Relaxed surfaces of TaGaSnO6 (Pbcn)

Miller indices refer to the conventional cell with roughly a = 4.6 Å, b = 16.9 Å, c = 5.0 Å. A slab's termination, or an adsorbate's site, needn't be the most stable one. Unless it was free, the lattice is the bulk crystal's, which may come from another functional.

A (010) slab (4 Ga, 24 O, 4 Sn and 4 Ta atoms), relaxed in r2SCAN with the first 16 atoms held:
36
Lattice="4.6466 0 0 0 5.0483 0 0 0 30.5787" pbc="T T F"
O 3.573 0.397 11.699
O 1.073 2.128 11.699
O 3.587 2.938 12.957
O 1.06 4.635 12.957
Sn 0 1.262 13.348
Sn 2.323 3.786 14.27
O 3.383 0.413 14.661
O 1.264 2.111 14.661
O 3.397 2.921 15.918
O 1.25 4.652 15.918
Ga 2.323 1.262 16.132
Ta 0 3.786 17.081
O 3.593 0.393 17.408
O 1.053 2.131 17.408
O 3.593 2.918 18.677
O 1.053 4.655 18.677
O 3.519 2.725 7.453
O 1.127 4.847 7.453
Ga 0 1.262 7.975
Ta 2.323 3.786 8.478
O 3.384 0.342 8.961
O 1.262 2.182 8.961
O 3.373 2.902 10.186
O 1.274 4.67 10.186
Ta 2.323 1.262 10.563
Ga 0 3.786 11.45
Ta 0 1.262 19.026
Ga 2.323 3.786 19.91
O 3.404 0.379 20.18
O 1.243 2.145 20.18
O 3.388 2.872 21.374
O 1.259 4.7 21.374
Sn 2.323 1.262 21.911
Sn 0 3.786 22.576
O 3.511 0.211 23.187
O 1.136 2.313 23.187

A (131) slab (16 Ga, 96 O, 16 Sn and 16 Ta atoms), relaxed in r2SCAN:
144
Lattice="6.8612 0 0 2.5792 19.7998 0 0 0 26.2068" pbc="T T F"
O 2.974 9.674 7.411
O 6.284 3.026 7.558
O 7.027 9.116 7.664
O 5.864 16.085 7.672
O 3.45 2.684 7.818
O 1.476 0.569 7.87
O 7.99 14.116 7.904
O 3.276 15.833 7.906
O 4.847 7.374 8.037
Sn 1.456 10.566 8.302
O 1.887 6.958 8.444
O 4.927 13.607 8.431
O 5.33 0.256 8.452
Sn 3.331 0.83 8.462
Ga 4.83 3.679 8.456
O 6.781 5.488 8.501
Ta 6.618 7.503 8.495
O 2.862 12.144 8.534
Ga 2.935 14.094 8.501
Ga 3.307 8.291 8.629
Ta 4.429 17.054 8.696
O 5.919 18.48 8.656
Sn 6.913 1.599 8.751
Ta 6.52 14.734 8.766
Sn 4.768 11.566 8.912
O 6.777 11.694 8.933
Ta 1.653 5.024 9.13
Ga 7.766 18.242 9.16
O 3.652 4.987 9.327
O 2.889 18.127 9.356
O 4.671 9.673 9.503
O 1.372 3.203 9.656
O 7.669 16.291 9.659
O 1.972 9.428 9.877
O 5.485 2.813 10.061
O 4.956 16.021 10.125
O 6.531 7.725 10.377
O 2.737 14.327 10.433
O 3.191 1.152 10.475
O 0.503 0.967 10.711
O 3.805 7.443 10.72
O 6.91 14.064 10.695
O 1.6 5.625 10.905
O 4.742 12.28 10.895
O 7.753 18.748 10.983
Ga 1.857 2.324 11.326
Sn 5.094 9.002 11.342
Ta 3.693 5.691 11.369
Ga 6.67 12.312 11.438
Ta 8.147 15.579 11.416
Sn 2.883 18.886 11.369
O 5.547 5.242 11.485
O 1.765 11.921 11.457
O 4.826 18.329 11.515
O 6.582 10.37 11.624
O 3.458 3.637 11.737
Sn 1.668 9.795 11.788
Ta 3.245 13.078 11.843
O 2.761 16.746 11.783
Ta 5.353 3.084 11.897
Ga 6.968 6.591 11.922
Sn 6.256 19.678 11.95
Ga 4.726 16.402 12.015
O 0.427 3.227 12.344
O 3.629 9.96 12.319
O 6.72 16.377 12.383
O 1.476 7.907 12.452
O 5.096 1.342 12.618
O 4.554 14.522 12.576
O 5.644 7.723 12.833
O 8.72 14.287 12.857
O 2.336 1.165 12.953
O 3.39 5.919 13.254
O 6.446 12.596 13.349
O 2.661 19.161 13.374
O 7.492 5.742 13.588
O 3.751 12.361 13.631
O 1.585 10.507 13.824
O 6.829 18.977 13.755
O 5.299 3.857 13.863
O 4.676 16.924 13.888
Ga 3.579 10.482 14.192
Ga 5.619 0.493 14.285
Ta 7.235 4 14.31
Sn 2.049 7.206 14.257
O 5.544 10.138 14.424
Ta 5.06 13.806 14.364
Sn 6.637 17.089 14.418
O 2.268 3.448 14.47
O 8.584 16.514 14.583
O 7.04 1.842 14.722
O 3.48 8.555 14.692
Ta 2.033 1.393 14.838
Sn 5.422 7.998 14.837
Ta 7.019 11.305 14.791
Ga 8.496 14.572 14.769
O 6.54 14.963 14.75
Ga 3.869 4.76 14.881
Sn 3.211 17.882 14.865
O 7.413 8.136 15.223
O 4.126 1.459 15.301
O 3.563 14.604 15.312
O 5.222 6.118 15.496
O 8.256 12.82 15.512
O 4.5 19.44 15.486
O 2.535 5.932 15.732
O 5.568 12.557 15.773
O 8.635 19.159 15.83
O 7.102 4.271 16.145
O 3.349 10.863 16.082
O 6.333 17.456 16.33
O 7.497 10.593 16.548
O 4.354 3.881 16.551
O 3.634 17.21 16.704
O 2.073 2.097 16.88
O 5.416 8.757 16.851
Ga 7.401 8.642 17.046
Ta 4.073 2.061 17.077
O 8.389 15.19 17.274
Sn 3.537 15.318 17.294
Ta 1.785 12.149 17.44
Sn 5.674 5.485 17.456
Ta 3.876 9.83 17.51
O 2.386 8.404 17.551
Ga 4.998 18.593 17.578
O 5.806 1.596 17.706
Sn 2.395 6.254 17.745
Ga 5.37 12.79 17.706
O 5.443 14.739 17.673
Ta 8.549 19.381 17.712
O 3.839 0.126 17.763
Ga 0.896 3.405 17.751
O 7.258 6.828 17.755
O 3.378 13.277 17.776
Sn 6.849 16.318 17.905
O 3.458 19.509 18.17
O 4.25 6.515 18.337
O 5.029 11.051 18.301
O 7.176 12.768 18.303
O 2.276 4.401 18.389
O 2.442 10.799 18.535
O 8.139 17.767 18.542
O 6.304 4.058 18.649
O 5.331 17.209 18.796

A (001) slab (12 Ga, 72 O, 12 Sn and 12 Ta atoms), relaxed in r2SCAN:
108
Lattice="4.6466 0 0 0 16.9362 0 0 0 29.2582" pbc="T T F"
O 2.913 5.035 7.169
O 4.057 13.503 7.169
O 3.325 2.165 7.446
O 3.645 10.633 7.446
O 3.655 7.835 7.55
O 3.315 16.303 7.55
Ga 3.947 6.147 8.145
Ga 3.023 14.615 8.145
Sn 2.138 3.623 8.241
Sn 0.185 12.092 8.241
Ta 4.144 0.813 8.426
Ta 2.826 9.281 8.426
O 0.651 4.959 8.891
O 1.672 13.427 8.891
O 1.037 2.088 9.018
O 1.286 10.556 9.018
O 1.485 7.949 9.232
O 0.838 16.417 9.232
O 3.126 3.409 9.996
O 3.378 6.249 9.984
O 3.844 11.877 9.996
O 3.592 14.718 9.984
O 3.321 0.654 10.08
O 3.648 9.122 10.08
Ga 2.075 1.959 10.802
Sn 4.478 4.684 10.783
Ga 0.249 10.427 10.802
Sn 2.492 13.152 10.783
Ta 2.197 7.499 10.89
Ta 0.126 15.967 10.89
O 0.953 0.676 11.719
O 1.084 3.403 11.674
O 0.948 6.31 11.658
O 1.371 9.144 11.719
O 1.24 11.871 11.674
O 1.376 14.778 11.658
O 3.261 2.143 12.503
O 3.468 5.076 12.509
O 3.38 7.827 12.532
O 3.709 10.611 12.503
O 3.502 13.544 12.509
O 3.59 16.295 12.532
Ta 4.475 0.995 13.391
Sn 2.195 3.777 13.353
Ga 4.549 6.531 13.379
Ta 2.495 9.463 13.391
Sn 0.128 12.245 13.353
Ga 2.421 14.999 13.379
O 1.146 2.142 14.219
O 0.951 5.09 14.222
O 1.236 7.843 14.212
O 1.177 10.61 14.219
O 1.372 13.558 14.222
O 1.088 16.311 14.212
O 3.559 0.625 15.046
O 3.274 3.378 15.036
O 3.47 6.326 15.039
O 3.411 9.094 15.046
O 3.696 11.846 15.036
O 3.5 14.794 15.039
Ga 2.226 1.937 15.88
Sn 4.519 4.691 15.906
Ta 2.152 7.473 15.867
Ga 0.098 10.405 15.88
Sn 2.451 13.16 15.906
Ta 0.171 15.941 15.867
O 1.057 0.642 16.727
O 1.145 3.392 16.749
O 1.267 9.11 16.727
O 1.178 11.86 16.749
O 0.938 6.325 16.755
O 1.386 14.793 16.755
O 3.276 7.792 17.539
O 3.694 16.26 17.539
O 3.271 2.158 17.601
O 3.407 5.065 17.584
O 3.699 10.626 17.601
O 3.563 13.534 17.584
Ta 4.521 0.969 18.369
Ta 2.449 9.437 18.369
Sn 2.155 3.784 18.476
Ga 4.398 6.509 18.456
Sn 0.168 12.252 18.476
Ga 2.572 14.978 18.456
O 0.998 7.814 19.178
O 1.325 16.282 19.178
O 1.055 2.219 19.274
O 0.802 5.059 19.262
O 1.269 10.687 19.274
O 1.521 13.527 19.262
O 3.808 0.519 20.026
O 3.162 8.988 20.026
O 3.361 6.381 20.241
O 3.609 14.849 20.241
O 2.975 3.51 20.367
O 3.995 11.978 20.367
Ta 1.82 7.655 20.832
Ta 0.503 16.123 20.832
Sn 4.461 4.845 21.017
Sn 2.509 13.313 21.017
Ga 1.624 2.321 21.113
Ga 0.699 10.789 21.113
O 1.331 0.633 21.708
O 0.992 9.101 21.708
O 1.001 6.303 21.813
O 1.322 14.771 21.813
O 0.59 3.433 22.089
O 1.734 11.902 22.089

A (011) slab (12 Ga, 72 O, 12 Sn and 12 Ta atoms), relaxed in r2SCAN:
108
Lattice="4.6466 0 0 0 17.6726 0 0 0 29.8591" pbc="T T F"
O 3.537 12.84 7.477
O 3.424 3.155 7.629
O 3.531 9.886 8.181
O 0.551 15.652 8.258
Ga 4.6 4.308 8.417
O 1.194 5.646 8.55
O 3.577 0.26 8.602
Ta 4.434 13.942 8.64
Sn 2.552 11.416 8.792
Sn 2.622 1.974 9.022
O 1.416 13.139 9.137
O 3.504 7.305 9.162
O 0.949 3.008 9.394
Ga 4.416 8.882 9.521
O 3.278 15.087 9.652
Ta 4.593 16.852 9.72
O 1.018 10.506 9.765
O 3.489 4.64 9.94
Ta 2.272 6.188 10.003
O 1.354 0.388 10.151
O 3.655 12.528 10.165
O 1.259 7.927 10.612
O 3.434 1.968 10.824
Ga 2.246 14.082 10.826
O 3.503 9.646 11.05
O 0.932 15.435 11.073
Sn 0.074 3.472 11.249
O 1.085 5.276 11.44
Sn 0.099 11.286 11.449
O 3.614 16.996 11.468
Ga 2.339 0.748 11.938
O 3.351 6.906 11.855
O 1.383 12.764 11.868
Ta 2.334 8.527 12.181
O 1.302 2.375 12.376
O 3.398 14.314 12.367
O 3.631 4.26 12.731
O 1.074 9.973 12.703
Ta 4.643 15.723 12.811
Ga 0.016 5.921 12.972
O 3.647 11.5 13.135
O 1.062 17.446 13.153
O 3.416 1.412 13.511
O 1.253 7.393 13.517
Sn 2.379 12.968 13.636
Sn 2.358 3.243 13.888
O 3.358 8.843 13.895
O 1.246 14.794 13.936
O 1.107 4.77 14.265
O 3.576 16.464 14.285
Ga 0 10.27 14.352
Ta 0.018 0.581 14.685
O 3.599 6.203 14.69
O 1.081 11.938 14.742
O 3.404 13.849 15.117
O 1.276 1.912 15.169
Ta 2.342 7.535 15.174
Ga 2.324 15.518 15.507
O 3.43 3.346 15.594
O 1.253 9.323 15.574
O 3.57 10.994 15.923
Sn 0.035 4.872 15.971
O 1.035 16.945 15.964
Sn 0.056 12.82 16.223
O 3.576 0.722 16.342
O 1.092 6.703 16.348
O 3.385 8.342 16.706
O 1.324 14.287 16.724
Ga 2.339 2.195 16.887
Ta 2.32 10.065 17.048
O 1.308 3.855 17.128
O 3.398 15.815 17.156
O 3.625 5.74 17.483
O 1.075 11.474 17.492
Ta 0.011 17.261 17.678
Ga 0.016 7.367 17.921
O 1.027 1.209 18.004
O 3.707 13.024 17.991
O 3.409 2.839 18.419
O 1.29 8.792 18.391
Sn 2.423 14.502 18.41
Sn 2.397 4.643 18.61
O 3.255 10.353 18.786
O 1.18 16.142 18.809
O 1.11 6.147 19.035
Ga 4.569 11.706 19.033
O 3.583 0.188 19.247
O 3.677 7.727 19.708
O 1.331 13.26 19.694
Ta 4.595 1.927 19.856
O 1.166 3.475 19.919
Ta 2.27 8.936 20.139
O 3.341 15.282 20.095
O 0.955 10.701 20.207
Ga 2.092 16.906 20.338
O 3.273 5.108 20.465
O 1.181 0.81 20.697
O 3.739 12.649 20.723
Sn 0.299 6.141 20.837
Sn 0.229 14.371 21.067
Ta 2.111 11.846 21.219
O 3.518 2.469 21.309
O 1.254 7.855 21.258
Ga 2.277 3.807 21.442
O 2.874 10.135 21.601
O 1.208 15.902 21.678
O 1.101 4.96 22.23
O 1.213 12.948 22.382
